Relaxed structures: P21/m MoTe2(001) on Fm-3m MgS(100)

6 cells of MoTe2(001) on 10 of MgS(100), with [1-10] along [011]; the film is strained by +2.6% and −1.6% in the plane and −0.9% along its normal. The learned potential PET-MAD placed the film on the substrate, for up to three pairs of terminations. DFT then relaxed up to 6 Å on each side of the interface, with the rest of the substrate held and the rest of the film rigid, and the same atoms of each slab alone.

The interface (70 Mg, 24 Mo, 70 S and 48 Te atoms), relaxed in r2SCAN+rVV10:
212
Lattice="-7.3259 0 0 -3.6629 -18.3148 0 0 0 43.2" pbc="T T F"
S -9.159 -16.487 6.717
S -5.496 -16.487 6.717
S -9.159 -12.824 6.717
S -5.496 -12.824 6.717
S -5.496 -9.161 6.717
S -1.833 -9.161 6.717
S -5.496 -5.498 6.717
S -1.833 -5.498 6.717
S -5.496 -1.835 6.717
S -1.833 -1.835 6.717
Mg -7.329 -14.653 6.901
Mg -3.666 -14.653 6.901
Mg -7.329 -10.99 6.901
Mg -3.666 -10.99 6.901
Mg -7.329 -7.327 6.901
Mg -3.666 -7.327 6.901
Mg -7.329 -3.664 6.901
Mg -3.666 -3.664 6.901
Mg -3.666 -0.001 6.901
Mg -0.003 -0.001 6.901
Mg -9.158 -16.484 9.329
Mg -5.495 -16.484 9.329
Mg -9.158 -12.821 9.329
Mg -5.495 -12.821 9.329
Mg -5.495 -9.158 9.329
Mg -1.832 -9.158 9.329
Mg -5.495 -5.495 9.329
Mg -1.832 -5.495 9.329
Mg -5.495 -1.832 9.329
Mg -1.832 -1.832 9.329
S -7.327 -14.655 9.408
S -3.664 -14.655 9.408
S -7.327 -10.992 9.408
S -3.664 -10.992 9.408
S -7.327 -7.329 9.408
S -3.664 -7.329 9.408
S -7.327 -3.666 9.408
S -3.664 -3.666 9.408
S -3.664 -0.003 9.408
S -0.001 -0.003 9.408
S -9.157 -16.483 11.972
S -5.494 -16.483 11.972
Mg -7.326 -14.652 11.972
Mg -3.663 -14.652 11.972
S -9.157 -12.82 11.972
S -5.494 -12.82 11.972
Mg -7.326 -10.989 11.972
Mg -3.663 -10.989 11.972
S -5.494 -9.157 11.972
S -1.832 -9.157 11.972
Mg -7.326 -7.326 11.972
Mg -3.663 -7.326 11.972
S -5.494 -5.494 11.972
S -1.831 -5.494 11.972
Mg -7.326 -3.663 11.972
Mg -3.663 -3.663 11.972
S -5.494 -1.832 11.972
S -1.831 -1.832 11.972
Mg -3.663 0 11.972
Mg 0 0 11.972
Mg -9.157 -16.483 14.562
Mg -5.494 -16.483 14.562
S -7.326 -14.652 14.562
S -3.663 -14.652 14.562
Mg -9.157 -12.82 14.562
Mg -5.494 -12.82 14.562
S -7.326 -10.989 14.562
S -3.663 -10.989 14.562
Mg -5.494 -9.157 14.562
Mg -1.832 -9.157 14.562
S -7.326 -7.326 14.562
S -3.663 -7.326 14.562
Mg -5.494 -5.494 14.562
Mg -1.831 -5.494 14.562
S -7.326 -3.663 14.562
S -3.663 -3.663 14.562
Mg -5.494 -1.832 14.562
Mg -1.831 -1.832 14.562
S -3.663 0 14.562
S 0 0 14.562
S -9.157 -16.483 17.152
S -5.494 -16.483 17.152
Mg -7.326 -14.652 17.152
Mg -3.663 -14.652 17.152
S -9.157 -12.82 17.152
S -5.494 -12.82 17.152
Mg -7.326 -10.989 17.152
Mg -3.663 -10.989 17.152
S -5.494 -9.157 17.152
S -1.832 -9.157 17.152
Mg -7.326 -7.326 17.152
Mg -3.663 -7.326 17.152
S -5.494 -5.494 17.152
S -1.831 -5.494 17.152
Mg -7.326 -3.663 17.152
Mg -3.663 -3.663 17.152
S -5.494 -1.832 17.152
S -1.831 -1.832 17.152
Mg -3.663 0 17.152
Mg 0 0 17.152
S -7.323 -14.653 19.735
S -3.671 -14.655 19.737
S -7.325 -10.988 19.731
S -3.665 -10.988 19.737
S -7.327 -7.325 19.735
S -3.656 -7.322 19.734
S -7.33 -3.66 19.738
S -3.667 -3.662 19.738
S -7.322 0 19.733
S -3.661 -0.002 19.737
Mg -9.154 -16.487 19.788
Mg -5.493 -16.49 19.794
Mg -9.164 -12.826 19.78
Mg -5.497 -12.82 19.798
Mg -9.156 -9.155 19.797
Mg -5.489 -9.149 19.784
Mg -5.497 -5.488 19.784
Mg -1.833 -5.487 19.795
Mg -5.495 -1.834 19.799
Mg -1.833 -1.835 19.78
Mg -7.317 -14.662 22.247
Mg -7.325 -10.984 22.231
Mg -7.337 -7.316 22.25
Mg -3.656 -7.321 22.248
Mg -7.324 -0.007 22.245
Mg -3.671 -14.658 22.254
Mg -3.662 -10.986 22.252
Mg -7.316 -3.66 22.267
Mg -3.665 -3.657 22.268
Mg -3.671 -0.005 22.259
S -9.143 -16.492 22.404
S -5.486 -16.489 22.423
S -9.176 -12.831 22.376
S -5.513 -12.814 22.443
S -9.144 -9.162 22.433
S -5.476 -9.142 22.393
S -5.505 -5.483 22.387
S -1.837 -5.494 22.426
S -5.499 -1.829 22.43
S -1.833 -1.835 22.386
Te -2.937 -3.492 25.679
Te -1.056 -0.369 25.709
Te -10.27 -15.582 25.807
Te -4.715 -6.602 25.758
Te -8.391 -12.583 25.89
Te -6.592 -9.602 25.861
Te -6.624 -3.479 26.248
Te -8.439 -6.556 26.328
Te -4.775 -0.364 26.285
Te -6.622 -15.608 26.387
Te -2.956 -9.583 26.432
Te -4.779 -12.578 26.47
Mo -3.299 -5.323 27.65
Mo -1.479 -2.267 27.593
Mo -10.629 -17.515 27.672
Mo -8.806 -14.463 27.776
Mo -6.958 -11.409 27.837
Mo -5.129 -8.368 27.758
Mo -4.365 -2.68 27.816
Mo -6.173 -17.928 27.868
Mo -6.189 -5.737 27.866
Mo -4.355 -14.879 27.987
Mo -2.513 -11.824 28.04
Mo -8.025 -8.782 27.987
Te -8.357 -16.782 29.23
Te -1.042 -4.522 29.17
Te -6.54 -1.506 29.158
Te -6.539 -13.713 29.326
Te -4.702 -10.622 29.34
Te -2.881 -7.555 29.27
Te -4.74 -4.508 29.781
Te -2.903 -1.506 29.762
Te -4.732 -16.794 29.853
Te -2.907 -13.711 29.946
Te -6.574 -7.528 29.878
Te -8.406 -10.604 29.967
Te -9.297 -18.276 32.785
Te -7.466 -15.223 32.785
Te -5.634 -12.171 32.785
Te -3.803 -9.118 32.785
Te -1.971 -6.066 32.785
Te -7.466 -3.013 32.785
Te -5.608 -18.292 33.39
Te -3.777 -15.239 33.39
Te -9.271 -12.187 33.39
Te -7.44 -9.134 33.39
Te -5.608 -6.082 33.39
Te -3.777 -3.029 33.39
Mo -8.934 -16.419 34.723
Mo -7.103 -13.366 34.723
Mo -5.271 -10.314 34.723
Mo -3.44 -7.261 34.723
Mo -1.608 -4.209 34.723
Mo -7.103 -1.157 34.723
Mo -6.018 -15.982 34.927
Mo -4.186 -12.93 34.927
Mo -2.355 -9.877 34.927
Mo -7.849 -6.825 34.927
Mo -6.018 -3.772 34.927
Mo -4.186 -0.72 34.927
Te -3.846 -17.162 36.297
Te -9.34 -14.109 36.297
Te -7.509 -11.057 36.297
Te -5.677 -8.004 36.297
Te -3.846 -4.952 36.297
Te -2.014 -1.899 36.297
Te -7.487 -17.168 36.867
Te -5.655 -14.116 36.867
Te -3.824 -11.063 36.867
Te -1.992 -8.011 36.867
Te -7.487 -4.958 36.867
Te -5.655 -1.906 36.867

The strained slab of P21/m MoTe2(001) alone (24 Mo and 48 Te atoms), relaxed in r2SCAN+rVV10:
72
Lattice="-7.3259 0 0 -3.6629 -18.3148 0 0 0 24" pbc="T T F"
Te -10.222 -15.669 6.387
Te -8.392 -12.615 6.388
Te -6.56 -9.565 6.388
Te -4.727 -6.512 6.387
Te -2.895 -3.459 6.386
Te -1.065 -0.406 6.385
Te -6.596 -15.66 6.976
Te -4.764 -12.609 6.98
Te -2.932 -9.557 6.979
Te -8.425 -6.504 6.978
Te -6.592 -3.451 6.977
Te -4.762 -0.399 6.977
Mo -10.609 -17.524 8.32
Mo -8.778 -14.471 8.322
Mo -6.947 -11.418 8.323
Mo -5.115 -8.365 8.322
Mo -3.284 -5.313 8.321
Mo -1.451 -2.259 8.32
Mo -6.166 -17.941 8.538
Mo -4.334 -14.886 8.54
Mo -2.503 -11.834 8.541
Mo -7.998 -8.783 8.541
Mo -6.166 -5.73 8.54
Mo -4.334 -2.678 8.539
Te -8.351 -16.75 9.859
Te -6.519 -13.698 9.864
Te -4.689 -10.644 9.862
Te -2.859 -7.592 9.861
Te -1.026 -4.539 9.86
Te -6.519 -1.487 9.859
Te -4.712 -16.747 10.476
Te -2.881 -13.694 10.478
Te -8.377 -10.641 10.478
Te -6.545 -7.588 10.477
Te -4.714 -4.535 10.476
Te -2.881 -1.483 10.476
Te -7.183 -15.389 13.398
Te -5.351 -12.337 13.398
Te -3.52 -9.284 13.398
Te -1.688 -6.232 13.398
Te -7.183 -3.179 13.398
Te -5.351 -0.127 13.398
Te -3.494 -15.405 14.002
Te -8.988 -12.353 14.002
Te -7.157 -9.301 14.002
Te -5.325 -6.248 14.002
Te -3.494 -3.196 14.002
Te -1.662 -0.143 14.002
Mo -8.651 -16.585 15.335
Mo -6.82 -13.533 15.335
Mo -4.988 -10.48 15.335
Mo -3.157 -7.428 15.335
Mo -1.325 -4.375 15.335
Mo -6.82 -1.323 15.335
Mo -5.735 -16.148 15.539
Mo -3.904 -13.096 15.539
Mo -2.072 -10.043 15.539
Mo -7.567 -6.991 15.539
Mo -5.735 -3.938 15.539
Mo -3.904 -0.886 15.539
Te -3.563 -17.328 16.909
Te -9.057 -14.275 16.909
Te -7.226 -11.223 16.909
Te -5.394 -8.171 16.909
Te -3.563 -5.118 16.909
Te -1.731 -2.066 16.909
Te -7.204 -17.334 17.479
Te -5.373 -14.282 17.479
Te -3.541 -11.229 17.479
Te -1.71 -8.177 17.479
Te -7.204 -5.124 17.479
Te -5.373 -2.072 17.479

The interface (70 Mg, 24 Mo, 70 S and 48 Te atoms), relaxed in r2SCAN+rVV10:
212
Lattice="-7.3259 0 0 -3.6629 -18.3148 0 0 0 43.2" pbc="T T F"
S -9.159 -16.487 6.72
S -5.496 -16.487 6.72
S -9.159 -12.824 6.72
S -5.496 -12.824 6.72
S -5.496 -9.161 6.72
S -1.833 -9.161 6.72
S -5.496 -5.498 6.72
S -1.833 -5.498 6.72
S -5.496 -1.835 6.72
S -1.833 -1.835 6.72
Mg -7.329 -14.653 6.904
Mg -3.666 -14.653 6.904
Mg -7.329 -10.99 6.904
Mg -3.666 -10.99 6.904
Mg -7.329 -7.327 6.904
Mg -3.666 -7.327 6.904
Mg -7.329 -3.664 6.904
Mg -3.666 -3.664 6.904
Mg -3.666 -0.001 6.904
Mg -0.003 -0.001 6.904
Mg -9.158 -16.484 9.331
Mg -5.495 -16.484 9.331
Mg -9.158 -12.821 9.331
Mg -5.495 -12.821 9.331
Mg -5.495 -9.158 9.331
Mg -1.832 -9.158 9.331
Mg -5.495 -5.495 9.331
Mg -1.832 -5.495 9.331
Mg -5.495 -1.832 9.331
Mg -1.832 -1.832 9.331
S -7.327 -14.655 9.411
S -3.664 -14.655 9.411
S -7.327 -10.992 9.411
S -3.664 -10.992 9.411
S -7.327 -7.329 9.411
S -3.664 -7.329 9.411
S -7.327 -3.666 9.411
S -3.664 -3.666 9.411
S -3.664 -0.003 9.411
S -0.001 -0.003 9.411
S -9.157 -16.483 11.975
S -5.494 -16.483 11.975
Mg -7.326 -14.652 11.975
Mg -3.663 -14.652 11.975
S -9.157 -12.82 11.975
S -5.494 -12.82 11.975
Mg -7.326 -10.989 11.975
Mg -3.663 -10.989 11.975
S -5.494 -9.157 11.975
S -1.832 -9.157 11.975
Mg -7.326 -7.326 11.975
Mg -3.663 -7.326 11.975
S -5.494 -5.494 11.975
S -1.831 -5.494 11.975
Mg -7.326 -3.663 11.975
Mg -3.663 -3.663 11.975
S -5.494 -1.832 11.975
S -1.831 -1.832 11.975
Mg -3.663 0 11.975
Mg 0 0 11.975
Mg -9.157 -16.483 14.565
Mg -5.494 -16.483 14.565
S -7.326 -14.652 14.565
S -3.663 -14.652 14.565
Mg -9.157 -12.82 14.565
Mg -5.494 -12.82 14.565
S -7.326 -10.989 14.565
S -3.663 -10.989 14.565
Mg -5.494 -9.157 14.565
Mg -1.832 -9.157 14.565
S -7.326 -7.326 14.565
S -3.663 -7.326 14.565
Mg -5.494 -5.494 14.565
Mg -1.831 -5.494 14.565
S -7.326 -3.663 14.565
S -3.663 -3.663 14.565
Mg -5.494 -1.832 14.565
Mg -1.831 -1.832 14.565
S -3.663 0 14.565
S 0 0 14.565
S -9.157 -16.483 17.155
S -5.494 -16.483 17.155
Mg -7.326 -14.652 17.155
Mg -3.663 -14.652 17.155
S -9.157 -12.82 17.155
S -5.494 -12.82 17.155
Mg -7.326 -10.989 17.155
Mg -3.663 -10.989 17.155
S -5.494 -9.157 17.155
S -1.832 -9.157 17.155
Mg -7.326 -7.326 17.155
Mg -3.663 -7.326 17.155
S -5.494 -5.494 17.155
S -1.831 -5.494 17.155
Mg -7.326 -3.663 17.155
Mg -3.663 -3.663 17.155
S -5.494 -1.832 17.155
S -1.831 -1.832 17.155
Mg -3.663 0 17.155
Mg 0 0 17.155
S -7.32 -14.656 19.741
S -3.66 -14.654 19.74
S -7.323 -10.989 19.738
S -3.669 -10.992 19.737
S -7.327 -7.327 19.734
S -3.661 -7.326 19.74
S -7.327 -3.662 19.739
S -3.655 -3.659 19.741
S -3.667 -0.001 19.735
S -0.001 0.001 19.739
Mg -9.157 -16.483 19.801
Mg -5.493 -16.483 19.784
Mg -9.154 -12.829 19.785
Mg -5.492 -12.829 19.8
Mg -5.496 -9.158 19.799
Mg -1.837 -9.165 19.789
Mg -5.488 -5.487 19.783
Mg -1.829 -5.492 19.802
Mg -5.496 -1.83 19.794
Mg -1.831 -1.827 19.795
Mg -7.329 -18.311 22.249
Mg -7.314 -10.999 22.248
Mg -3.669 -10.994 22.248
Mg -7.327 -7.327 22.233
Mg -7.332 -14.66 22.273
Mg -3.661 -14.663 22.268
Mg -3.661 -7.327 22.255
Mg -7.334 -3.653 22.258
Mg -3.654 -3.657 22.263
Mg -7.315 0.001 22.26
S -9.156 -16.488 22.431
S -5.496 -16.486 22.392
S -9.143 -12.832 22.381
S -5.484 -12.824 22.434
S -5.508 -9.152 22.437
S -1.85 -9.171 22.402
S -5.477 -5.481 22.379
S -1.814 -5.5 22.444
S -5.505 -1.823 22.414
S -1.836 -1.829 22.42
Te -6.176 -18.146 25.701
Te -4.298 -15.028 25.706
Te -2.517 -11.945 25.808
Te -4.29 -2.955 25.779
Te -7.969 -8.966 25.89
Te -6.167 -5.979 25.882
Te -9.78 -18.16 26.277
Te -7.93 -15.048 26.272
Te -6.117 -11.991 26.377
Te -0.608 -2.933 26.356
Te -4.277 -8.978 26.462
Te -2.454 -5.98 26.461
Mo -5.751 -16.271 27.609
Mo -3.935 -13.222 27.698
Mo -5.751 -4.078 27.749
Mo -3.927 -1.025 27.652
Mo -10.185 -15.856 27.831
Mo -2.104 -10.178 27.803
Mo -7.6 -7.134 27.842
Mo -1.053 -0.612 27.848
Mo -8.369 -12.807 27.914
Mo -6.537 -9.764 28.023
Mo -4.722 -6.72 28.038
Mo -2.875 -3.664 27.956
Te -8.014 -17.047 29.164
Te -6.189 -14.031 29.21
Te -6.198 -1.762 29.212
Te -4.354 -10.985 29.313
Te -8.021 -4.817 29.313
Te -2.535 -7.905 29.356
Te -4.317 -17.056 29.763
Te -9.811 -14.052 29.82
Te -2.492 -1.757 29.827
Te -7.98 -11.015 29.921
Te -4.321 -4.819 29.925
Te -6.15 -7.923 29.98
Te -6.863 -15.66 32.788
Te -5.032 -12.607 32.788
Te -3.2 -9.555 32.788
Te -1.369 -6.503 32.788
Te -6.863 -3.45 32.788
Te -5.032 -0.398 32.788
Te -3.229 -15.65 33.395
Te -8.723 -12.598 33.395
Te -6.892 -9.546 33.395
Te -5.06 -6.493 33.395
Te -3.229 -3.441 33.395
Te -1.397 -0.388 33.395
Mo -7.23 -17.525 34.727
Mo -5.398 -14.472 34.727
Mo -3.567 -11.42 34.727
Mo -1.735 -8.367 34.727
Mo -7.23 -5.315 34.727
Mo -5.398 -2.262 34.727
Mo -10.147 -17.967 34.931
Mo -8.316 -14.914 34.931
Mo -6.484 -11.862 34.931
Mo -4.653 -8.809 34.931
Mo -2.821 -5.757 34.931
Mo -0.99 -2.704 34.931
Te -4.994 -16.786 36.3
Te -3.163 -13.734 36.3
Te -8.657 -10.681 36.3
Te -6.826 -7.629 36.3
Te -4.994 -4.577 36.3
Te -3.163 -1.524 36.3
Te -8.678 -16.776 36.872
Te -6.847 -13.724 36.872
Te -5.015 -10.671 36.872
Te -3.184 -7.619 36.872
Te -1.352 -4.566 36.872
Te -6.847 -1.514 36.872

The strained slab of P21/m MoTe2(001) alone (24 Mo and 48 Te atoms), relaxed in r2SCAN+rVV10:
72
Lattice="-7.3259 0 0 -3.6629 -18.3148 0 0 0 24" pbc="T T F"
Te -6.086 -18.178 6.382
Te -4.255 -15.127 6.383
Te -2.423 -12.074 6.382
Te -7.917 -9.024 6.38
Te -6.087 -5.969 6.38
Te -4.256 -2.917 6.381
Te -9.707 -18.191 6.97
Te -7.874 -15.139 6.972
Te -6.04 -12.088 6.967
Te -4.212 -9.034 6.97
Te -2.381 -5.982 6.968
Te -7.876 -2.929 6.969
Mo -5.694 -16.328 8.32
Mo -3.863 -13.274 8.319
Mo -9.358 -10.222 8.317
Mo -7.527 -7.171 8.316
Mo -5.695 -4.119 8.317
Mo -3.863 -1.067 8.318
Mo -10.137 -15.911 8.53
Mo -8.305 -12.859 8.529
Mo -6.473 -9.805 8.528
Mo -4.642 -6.752 8.527
Mo -2.811 -3.7 8.527
Mo -0.978 -0.647 8.529
Te -7.955 -17.1 9.858
Te -6.123 -14.046 9.859
Te -4.293 -10.993 9.857
Te -2.461 -7.942 9.856
Te -7.955 -4.89 9.855
Te -6.123 -1.837 9.856
Te -4.25 -17.113 10.47
Te -9.744 -14.06 10.47
Te -7.915 -11.007 10.469
Te -6.081 -7.956 10.467
Te -4.25 -4.903 10.467
Te -2.419 -1.851 10.468
Te -6.723 -15.748 13.396
Te -4.892 -12.695 13.396
Te -3.06 -9.643 13.396
Te -8.555 -6.59 13.396
Te -6.723 -3.538 13.396
Te -4.892 -0.485 13.396
Te -10.415 -15.738 14.002
Te -8.583 -12.686 14.002
Te -6.752 -9.633 14.002
Te -4.92 -6.581 14.002
Te -3.089 -3.529 14.002
Te -1.257 -0.476 14.002
Mo -7.09 -17.613 15.334
Mo -5.258 -14.56 15.334
Mo -3.427 -11.508 15.334
Mo -8.921 -8.455 15.334
Mo -7.09 -5.403 15.334
Mo -5.258 -2.35 15.334
Mo -10.007 -18.054 15.538
Mo -8.176 -15.002 15.538
Mo -6.344 -11.95 15.538
Mo -4.513 -8.897 15.538
Mo -2.681 -5.845 15.538
Mo -0.85 -2.792 15.538
Te -4.854 -16.874 16.907
Te -3.023 -13.822 16.907
Te -8.517 -10.769 16.907
Te -6.686 -7.717 16.907
Te -4.854 -4.664 16.907
Te -3.023 -1.612 16.907
Te -8.538 -16.864 17.479
Te -6.707 -13.811 17.479
Te -4.875 -10.759 17.479
Te -3.044 -7.706 17.479
Te -1.212 -4.654 17.479
Te -6.707 -1.601 17.479
